Relaxed surfaces of Ge2Hf2SeTe (P4mm)

Miller indices refer to the conventional cell with roughly a = 3.8 Å, c = 8.5 Å. A slab's termination, or an adsorbate's site, needn't be the most stable one. Unless it was free, the lattice is the bulk crystal's, which may come from another functional.

A (001) slab (4 Ge, 4 Hf, 2 Se and 2 Te atoms), relaxed in r2SCAN+rVV10 with the first 4 atoms held:
12
Lattice="3.681 0 0 0 3.681 0 0 0 30.6877" pbc="T T F"
Hf 0 0 13.099
Se 1.841 1.841 14.086
Te 0 0 16.601
Hf 1.841 1.841 17.935
Te 0 0 7.444
Hf 1.841 1.841 8.822
Ge 1.841 0 10.941
Ge 0 1.841 10.941
Ge 1.841 0 20.049
Ge 0 1.841 20.049
Hf 0 0 22.183
Se 1.841 1.841 23.269
